Relaxed structures from a DFT study of the reaction GaCH3(g) → GaCH3* (adsorption of a growth species) on H-covered GaN(000-1)

They can include metastable forms and reference structures, such as a clean host or a free molecule. Learned potentials proposed many of the starting structures, and made any amorphous part.

A slab (Ga48H27N51), relaxed in r2SCAN+rVV10 with the first 45 atoms held:
126
Lattice="11.0051 0 0 -5.5026 9.5307 0 0 0 27.5" pbc="T T F"
H 0.884 0.057 6
H 2.359 0.795 6
H 7.762 2.325 6
H 6.386 3.234 6
H 7.861 3.972 6
H 2.26 5.502 6
H 0.884 6.411 6
H 2.359 7.149 6
H -3.243 8.679 6
N 1.834 0 6.337
N 7.337 3.177 6.337
N 1.834 6.354 6.337
H 7.337 0 6.707
H -0.917 1.588 6.707
H 4.586 1.588 6.707
H 1.834 3.177 6.707
H -0.917 4.765 6.707
H 4.585 4.765 6.707
H -3.668 6.354 6.707
H -0.917 7.942 6.707
H 4.585 7.942 6.707
Ga 1.834 0 8.277
Ga 7.337 0 8.277
Ga -0.917 1.588 8.277
Ga 4.586 1.588 8.277
Ga 1.834 3.177 8.277
Ga 7.337 3.177 8.277
Ga -0.917 4.765 8.277
Ga 4.585 4.765 8.277
Ga -3.668 6.354 8.277
Ga 1.834 6.354 8.277
Ga -0.917 7.942 8.277
Ga 4.585 7.942 8.277
N 3.668 0 8.915
N 9.171 0 8.915
N 0.917 1.588 8.915
N 6.42 1.588 8.915
N -1.834 3.177 8.915
N 3.668 3.177 8.915
N 0.917 4.765 8.915
N 6.42 4.765 8.915
N -1.834 6.354 8.915
N 3.668 6.354 8.915
N -4.585 7.942 8.915
N 0.917 7.942 8.915
Ga 9.171 0 10.849
Ga 3.668 3.177 10.849
Ga -1.834 6.354 10.849
Ga 3.663 0 10.863
Ga 0.92 1.584 10.863
Ga 6.422 1.593 10.863
Ga 9.166 3.177 10.863
Ga 0.92 4.77 10.863
Ga 6.422 4.761 10.863
Ga 3.663 6.354 10.863
Ga -4.583 7.947 10.863
Ga 0.92 7.938 10.863
N 1.834 0 11.517
N 7.336 0 11.503
N -0.917 1.589 11.503
N 4.586 1.588 11.503
N 1.834 3.177 11.503
N 7.337 3.177 11.516
N -0.917 4.765 11.503
N 4.586 4.766 11.503
N -3.669 6.354 11.503
N 1.834 6.354 11.517
N -0.917 7.943 11.503
N 4.586 7.942 11.503
Ga 7.327 0 13.443
Ga -0.912 1.597 13.443
Ga 4.591 1.58 13.443
Ga 1.824 3.177 13.443
Ga -0.912 4.757 13.443
Ga 4.591 4.774 13.443
Ga 7.327 6.354 13.443
Ga 4.59 7.934 13.443
Ga -0.912 7.951 13.443
Ga 1.834 0 13.466
Ga 7.337 3.177 13.466
Ga 1.834 6.354 13.466
N 3.676 0 14.101
N 9.171 0 14.095
N 0.913 1.595 14.101
N 6.416 1.582 14.101
N -1.826 3.177 14.101
N 3.668 3.177 14.095
N 0.913 4.758 14.101
N 6.416 4.772 14.101
N -1.834 6.354 14.095
N 3.676 6.354 14.101
N 0.913 7.949 14.101
N 6.416 7.936 14.101
Ga 9.171 0 16.01
Ga 3.668 3.177 16.01
Ga -1.834 6.354 16.01
Ga 3.593 0 16.055
Ga 0.955 1.523 16.056
Ga 6.458 1.654 16.056
Ga 9.095 3.177 16.055
Ga 6.457 4.7 16.055
Ga 0.955 4.831 16.055
Ga 3.593 6.354 16.055
Ga 0.955 7.877 16.055
Ga -4.548 8.008 16.056
N 7.335 0 16.639
N -0.916 1.59 16.639
N 4.586 1.587 16.639
N 1.833 3.177 16.64
N -0.916 4.764 16.64
N 4.586 4.767 16.639
N 7.335 6.354 16.639
N -0.916 7.943 16.639
N 4.586 7.941 16.639
N 1.834 0 16.692
N 7.337 3.177 16.692
N 1.834 6.354 16.691
H 7.357 0 17.659
H 4.575 1.606 17.659
H 10.078 1.572 17.658
H 1.854 3.176 17.659
H 4.576 4.748 17.658
H -0.927 4.782 17.659
H -3.649 6.353 17.659
H -0.927 7.926 17.659
H 4.575 7.959 17.659

A slab (CGa49H30N51), relaxed in r2SCAN+rVV10 with the first 45 atoms held:
131
Lattice="11.0051 0 0 -5.5026 9.5307 0 0 0 27.5" pbc="T T F"
H 0.884 0.057 6
H 2.359 0.795 6
H 7.762 2.325 6
H 6.386 3.234 6
H 7.861 3.972 6
H 2.26 5.502 6
H 0.884 6.411 6
H 2.359 7.149 6
H -3.243 8.679 6
N 1.834 0 6.337
N 7.337 3.177 6.337
N 1.834 6.354 6.337
H 7.337 0 6.707
H -0.917 1.588 6.707
H 4.586 1.588 6.707
H 1.834 3.177 6.707
H -0.917 4.765 6.707
H 4.585 4.765 6.707
H -3.668 6.354 6.707
H -0.917 7.942 6.707
H 4.585 7.942 6.707
Ga 1.834 0 8.277
Ga 7.337 0 8.277
Ga -0.917 1.588 8.277
Ga 4.586 1.588 8.277
Ga 1.834 3.177 8.277
Ga 7.337 3.177 8.277
Ga -0.917 4.765 8.277
Ga 4.585 4.765 8.277
Ga -3.668 6.354 8.277
Ga 1.834 6.354 8.277
Ga -0.917 7.942 8.277
Ga 4.585 7.942 8.277
N 3.668 0 8.915
N 9.171 0 8.915
N 0.917 1.588 8.915
N 6.42 1.588 8.915
N -1.834 3.177 8.915
N 3.668 3.177 8.915
N 0.917 4.765 8.915
N 6.42 4.765 8.915
N -1.834 6.354 8.915
N 3.668 6.354 8.915
N -4.585 7.942 8.915
N 0.917 7.942 8.915
Ga 9.171 0 10.849
Ga 3.668 3.177 10.849
Ga -1.834 6.354 10.85
Ga 3.663 0 10.864
Ga 0.919 1.584 10.864
Ga 6.422 1.593 10.864
Ga 9.166 3.176 10.864
Ga 0.919 4.768 10.861
Ga 6.423 4.761 10.864
Ga 3.665 6.354 10.862
Ga -4.582 7.947 10.864
Ga 0.918 7.94 10.861
N 1.834 0 11.517
N -0.917 1.588 11.503
N 4.586 1.589 11.501
N 1.833 3.178 11.504
N 7.337 3.177 11.518
N -0.916 4.765 11.504
N 4.585 4.766 11.502
N -3.668 6.354 11.502
N 1.833 6.354 11.511
N -0.916 7.942 11.504
N 4.585 7.942 11.503
N 1.834 9.53 11.504
Ga 7.329 0.002 13.445
Ga -0.912 1.597 13.444
Ga 4.591 1.579 13.442
Ga 1.828 3.174 13.444
Ga -0.916 4.758 13.443
Ga 4.593 4.769 13.443
Ga 7.325 6.352 13.444
Ga 4.592 7.938 13.442
Ga -0.916 7.95 13.444
Ga 1.833 0 13.469
Ga 7.337 3.177 13.471
Ga 1.833 6.356 13.452
N 3.677 0 14.096
N 9.171 0 14.098
N 0.912 1.598 14.1
N 6.415 1.579 14.101
N -1.823 3.178 14.1
N 3.668 3.175 14.093
N 0.917 4.766 14.104
N 6.415 4.773 14.102
N -1.835 6.353 14.094
N 3.669 6.354 14.091
N 0.917 7.944 14.105
N 6.414 7.934 14.099
Ga 9.173 0 16.018
Ga 3.674 3.175 16.014
Ga 0.939 4.805 16.042
Ga 3.633 6.345 16.029
Ga -1.841 6.355 16.013
Ga 0.929 7.9 16.049
Ga 3.59 0.003 16.054
Ga 0.952 1.522 16.059
Ga 6.454 1.654 16.059
Ga 9.096 3.174 16.057
Ga 6.457 4.699 16.067
Ga -4.547 8.005 16.06
N -0.916 1.59 16.64
N 4.586 1.584 16.638
N 1.832 3.178 16.636
N -0.915 4.764 16.639
N 4.589 4.763 16.622
N 7.334 6.352 16.641
N -0.925 7.946 16.626
N 4.585 7.936 16.63
N 1.831 9.525 16.643
N 1.832 0 16.681
N 7.34 3.173 16.684
N 1.841 6.356 16.709
H 4.522 4.797 17.644
H -0.932 7.929 17.646
H 7.345 0.004 17.663
H 4.573 1.604 17.658
H 10.08 1.573 17.66
H 1.868 3.182 17.657
H -0.93 4.781 17.658
H -3.654 6.356 17.661
H 4.569 7.907 17.651
Ga 2.211 6.224 18.796
H -0.447 6.523 19.09
H 0.378 8.083 19.274
C 0.447 7.009 19.5
H 0.4 6.915 20.588

A slab (CGa49H30N51), relaxed in r2SCAN+rVV10 with the first 45 atoms held:
131
Lattice="11.0051 0 0 -5.5026 9.5307 0 0 0 27.5" pbc="T T F"
H 0.884 0.057 6
H 2.359 0.795 6
H 7.762 2.325 6
H 6.386 3.234 6
H 7.861 3.972 6
H 2.26 5.502 6
H 0.884 6.411 6
H 2.359 7.149 6
H -3.243 8.679 6
N 1.834 0 6.337
N 7.337 3.177 6.337
N 1.834 6.354 6.337
H 7.337 0 6.707
H -0.917 1.588 6.707
H 4.586 1.588 6.707
H 1.834 3.177 6.707
H -0.917 4.765 6.707
H 4.585 4.765 6.707
H -3.668 6.354 6.707
H -0.917 7.942 6.707
H 4.585 7.942 6.707
Ga 1.834 0 8.277
Ga 7.337 0 8.277
Ga -0.917 1.588 8.277
Ga 4.586 1.588 8.277
Ga 1.834 3.177 8.277
Ga 7.337 3.177 8.277
Ga -0.917 4.765 8.277
Ga 4.585 4.765 8.277
Ga -3.668 6.354 8.277
Ga 1.834 6.354 8.277
Ga -0.917 7.942 8.277
Ga 4.585 7.942 8.277
N 3.668 0 8.915
N 9.171 0 8.915
N 0.917 1.588 8.915
N 6.42 1.588 8.915
N -1.834 3.177 8.915
N 3.668 3.177 8.915
N 0.917 4.765 8.915
N 6.42 4.765 8.915
N -1.834 6.354 8.915
N 3.668 6.354 8.915
N -4.585 7.942 8.915
N 0.917 7.942 8.915
Ga 9.171 0 10.849
Ga 3.668 3.177 10.849
Ga -1.834 6.354 10.849
Ga 3.665 0 10.861
Ga 0.919 1.586 10.861
Ga 6.423 1.593 10.864
Ga 9.166 3.177 10.864
Ga 0.919 4.77 10.864
Ga 6.423 4.761 10.864
Ga 3.663 6.353 10.864
Ga -4.584 7.944 10.861
Ga 0.92 7.938 10.863
N 1.833 0 11.511
N 7.337 0 11.502
N -0.915 1.589 11.504
N 4.585 1.588 11.503
N 1.833 3.175 11.504
N 7.337 3.177 11.519
N -0.917 4.766 11.503
N 4.586 4.765 11.501
N -3.669 6.355 11.505
N 1.834 6.353 11.517
N -0.918 7.943 11.503
N 4.586 7.942 11.504
Ga 7.325 0.002 13.444
Ga -0.915 1.596 13.443
Ga 4.593 1.585 13.443
Ga 1.828 3.18 13.444
Ga -0.911 4.756 13.444
Ga 4.591 4.775 13.442
Ga 7.329 6.351 13.445
Ga -0.911 7.947 13.442
Ga 4.587 7.934 13.445
Ga 7.337 3.176 13.472
Ga 1.833 6.354 13.469
Ga -3.67 9.528 13.452
N 3.668 0 14.094
N 9.17 0.002 14.095
N 0.918 1.587 14.105
N 6.415 1.581 14.103
N -1.823 3.176 14.101
N 3.669 3.179 14.092
N 0.912 4.756 14.101
N 6.416 4.774 14.102
N -1.834 6.354 14.098
N 3.677 6.353 14.097
N 6.419 7.94 14.104
N 0.911 7.951 14.099
Ga 3.632 0.012 16.031
Ga 9.165 0 16.013
Ga 0.943 1.552 16.041
Ga 3.674 3.181 16.013
Ga -1.832 6.353 16.017
Ga 6.457 1.656 16.067
Ga 9.097 3.18 16.059
Ga 6.455 4.7 16.061
Ga 0.954 4.832 16.061
Ga 3.591 6.351 16.056
Ga 0.957 7.881 16.058
Ga -4.573 7.982 16.05
N 7.334 0.002 16.642
N -0.912 1.588 16.642
N 4.588 1.592 16.624
N 1.834 3.178 16.634
N -0.915 4.764 16.642
N 4.587 4.77 16.64
N -3.67 6.358 16.641
N -0.919 7.949 16.633
N 4.579 7.94 16.627
N 7.341 3.18 16.686
N 1.833 6.356 16.682
N -3.664 9.527 16.711
H 4.516 1.569 17.646
H 4.576 7.951 17.646
H 10.078 1.573 17.662
H 1.874 3.162 17.655
H 4.573 4.749 17.66
H -0.924 4.78 17.662
H -3.66 6.352 17.661
H -0.926 7.965 17.655
H 1.848 9.528 17.662
Ga 2.177 0.176 18.801
H 6.018 7.578 19.102
H 5.15 9.115 19.287
C -4.909 8.597 19.505
H -4.844 8.506 20.592

A slab (CGa49H30N51), relaxed in r2SCAN+rVV10 with the first 45 atoms held:
131
Lattice="11.0051 0 0 -5.5026 9.5307 0 0 0 27.5" pbc="T T F"
H 0.884 0.057 6
H 2.359 0.795 6
H 7.762 2.325 6
H 6.386 3.234 6
H 7.861 3.972 6
H 2.26 5.502 6
H 0.884 6.411 6
H 2.359 7.149 6
H -3.243 8.679 6
N 1.834 0 6.337
N 7.337 3.177 6.337
N 1.834 6.354 6.337
H 7.337 0 6.707
H -0.917 1.588 6.707
H 4.586 1.588 6.707
H 1.834 3.177 6.707
H -0.917 4.765 6.707
H 4.585 4.765 6.707
H -3.668 6.354 6.707
H -0.917 7.942 6.707
H 4.585 7.942 6.707
Ga 1.834 0 8.277
Ga 7.337 0 8.277
Ga -0.917 1.588 8.277
Ga 4.586 1.588 8.277
Ga 1.834 3.177 8.277
Ga 7.337 3.177 8.277
Ga -0.917 4.765 8.277
Ga 4.585 4.765 8.277
Ga -3.668 6.354 8.277
Ga 1.834 6.354 8.277
Ga -0.917 7.942 8.277
Ga 4.585 7.942 8.277
N 3.668 0 8.915
N 9.171 0 8.915
N 0.917 1.588 8.915
N 6.42 1.588 8.915
N -1.834 3.177 8.915
N 3.668 3.177 8.915
N 0.917 4.765 8.915
N 6.42 4.765 8.915
N -1.834 6.354 8.915
N 3.668 6.354 8.915
N -4.585 7.942 8.915
N 0.917 7.942 8.915
Ga 9.171 0 10.849
Ga 3.668 3.177 10.849
Ga -1.834 6.354 10.849
Ga 3.665 0 10.861
Ga 0.919 1.586 10.861
Ga 6.423 1.593 10.864
Ga 9.165 3.177 10.864
Ga 0.919 4.77 10.864
Ga 6.422 4.76 10.864
Ga 3.663 6.353 10.864
Ga -4.584 7.945 10.862
Ga 0.92 7.938 10.864
N 1.835 0.001 11.511
N 7.337 0 11.503
N -0.916 1.588 11.505
N 4.585 1.587 11.505
N 1.834 3.176 11.504
N 7.337 3.177 11.519
N -0.918 4.765 11.502
N 4.586 4.765 11.503
N -3.669 6.354 11.503
N 1.834 6.354 11.517
N -0.918 7.944 11.505
N 4.586 7.942 11.503
Ga 7.326 0 13.444
Ga -0.915 1.596 13.444
Ga 4.591 1.583 13.444
Ga 1.827 3.18 13.444
Ga -0.912 4.756 13.443
Ga 4.593 4.775 13.444
Ga 7.33 6.349 13.443
Ga -0.912 7.947 13.444
Ga 4.585 7.935 13.442
Ga 1.833 0.001 13.451
Ga 7.336 3.177 13.472
Ga 1.834 6.355 13.469
N 3.668 0 14.105
N 9.171 0.001 14.099
N 0.916 1.589 14.104
N 6.413 1.58 14.101
N -1.824 3.176 14.102
N 3.67 3.177 14.095
N 0.912 4.758 14.097
N 6.416 4.773 14.103
N -1.833 6.353 14.096
N 3.678 6.354 14.1
N -4.586 7.942 14.091
N 0.911 7.952 14.101
Ga 3.623 0.002 16.044
Ga 0.948 1.557 16.046
Ga 3.671 3.184 16.015
Ga -1.835 6.348 16.016
Ga -4.562 7.969 16.029
Ga 3.667 9.529 16.019
Ga 6.46 1.652 16.059
Ga 9.097 3.179 16.06
Ga 6.458 4.7 16.067
Ga 0.953 4.834 16.055
Ga 3.594 6.352 16.061
Ga 0.957 7.879 16.059
N 7.335 0.001 16.642
N -0.91 1.588 16.644
N 4.585 1.587 16.64
N 1.834 3.185 16.626
N -0.914 4.762 16.641
N 4.588 4.768 16.643
N -3.668 6.352 16.626
N -0.918 7.945 16.64
N 4.59 7.94 16.628
N 7.338 3.173 16.686
N 1.833 6.356 16.683
N -3.675 9.526 16.709
H 1.853 3.181 17.646
H -3.67 6.425 17.648
H 4.627 7.941 17.65
H 4.578 1.608 17.66
H 10.083 1.583 17.665
H -0.922 4.78 17.661
H 4.576 4.755 17.663
H -0.934 7.918 17.66
H 1.852 9.53 17.662
Ga -3.796 9.154 18.796
H 2.856 2.054 19.105
H 1.093 2.152 19.281
C 1.975 1.535 19.505
H 2.073 1.518 20.593

A slab (CGa49H30N51), relaxed in r2SCAN+rVV10 with the first 45 atoms held:
131
Lattice="11.0051 0 0 -5.5026 9.5307 0 0 0 27.5" pbc="T T F"
H 0.884 0.057 6
H 2.359 0.795 6
H 7.762 2.325 6
H 6.386 3.234 6
H 7.861 3.972 6
H 2.26 5.502 6
H 0.884 6.411 6
H 2.359 7.149 6
H -3.243 8.679 6
N 1.834 0 6.337
N 7.337 3.177 6.337
N 1.834 6.354 6.337
H 7.337 0 6.707
H -0.917 1.588 6.707
H 4.586 1.588 6.707
H 1.834 3.177 6.707
H -0.917 4.765 6.707
H 4.585 4.765 6.707
H -3.668 6.354 6.707
H -0.917 7.942 6.707
H 4.585 7.942 6.707
Ga 1.834 0 8.277
Ga 7.337 0 8.277
Ga -0.917 1.588 8.277
Ga 4.586 1.588 8.277
Ga 1.834 3.177 8.277
Ga 7.337 3.177 8.277
Ga -0.917 4.765 8.277
Ga 4.585 4.765 8.277
Ga -3.668 6.354 8.277
Ga 1.834 6.354 8.277
Ga -0.917 7.942 8.277
Ga 4.585 7.942 8.277
N 3.668 0 8.915
N 9.171 0 8.915
N 0.917 1.588 8.915
N 6.42 1.588 8.915
N -1.834 3.177 8.915
N 3.668 3.177 8.915
N 0.917 4.765 8.915
N 6.42 4.765 8.915
N -1.834 6.354 8.915
N 3.668 6.354 8.915
N -4.585 7.942 8.915
N 0.917 7.942 8.915
Ga 9.171 0 10.849
Ga 3.668 3.177 10.849
Ga -1.834 6.354 10.849
Ga 3.663 0.001 10.864
Ga 0.92 1.584 10.864
Ga 6.422 1.593 10.864
Ga 9.166 3.177 10.864
Ga 0.918 4.767 10.861
Ga 6.423 4.761 10.863
Ga 3.665 6.354 10.861
Ga -4.582 7.947 10.863
Ga 0.919 7.939 10.861
N 1.835 0 11.519
N -0.917 1.588 11.502
N 4.585 1.589 11.504
N 1.834 3.178 11.505
N 7.336 3.177 11.518
N -0.916 4.765 11.504
N 4.585 4.766 11.503
N -3.668 6.354 11.502
N 1.833 6.353 11.512
N -0.915 7.943 11.504
N 4.585 7.941 11.503
N 1.833 9.529 11.504
Ga 7.33 0.002 13.444
Ga -0.911 1.599 13.443
Ga 4.591 1.579 13.445
Ga 1.826 3.174 13.446
Ga -0.916 4.757 13.445
Ga 4.592 4.769 13.441
Ga 7.325 6.356 13.443
Ga -0.915 7.95 13.443
Ga 4.593 7.939 13.443
Ga 1.834 0 13.472
Ga 7.337 3.176 13.469
Ga 1.833 6.35 13.452
N 9.171 0.002 14.093
N 0.913 1.598 14.102
N 6.415 1.578 14.101
N -1.826 3.177 14.098
N 3.669 3.177 14.099
N 0.916 4.763 14.105
N 6.414 4.774 14.098
N -1.835 6.355 14.093
N 3.669 6.353 14.092
N 0.917 7.941 14.104
N 6.415 7.935 14.102
N -1.823 9.529 14.101
Ga 9.176 0.004 16.013
Ga 3.67 3.177 16.018
Ga -1.841 6.353 16.011
Ga 3.633 6.365 16.028
Ga 0.943 7.905 16.041
Ga 3.595 0.003 16.059
Ga 0.953 1.524 16.062
Ga 6.456 1.655 16.061
Ga 9.093 3.175 16.057
Ga 6.46 4.703 16.056
Ga 0.93 4.805 16.051
Ga -4.547 8.01 16.066
N 7.336 0 16.636
N -0.916 1.593 16.64
N 4.587 1.587 16.642
N 1.832 3.181 16.643
N -0.925 4.764 16.625
N 4.584 4.772 16.632
N 7.334 6.355 16.64
N -0.912 7.941 16.641
N 4.589 7.945 16.622
N 1.839 0.004 16.686
N 7.334 3.178 16.683
N 1.839 6.35 16.708
H -0.931 4.778 17.645
H 4.517 7.92 17.643
H 4.578 1.603 17.662
H 10.075 1.572 17.66
H 1.843 3.179 17.663
H 4.58 4.791 17.653
H -3.653 6.35 17.66
H -0.93 7.925 17.661
H 1.873 9.513 17.657
Ga 2.188 6.525 18.79
H 0.527 4.403 19.069
H -0.333 5.941 19.286
C 0.609 5.413 19.492
H 0.678 5.305 20.577
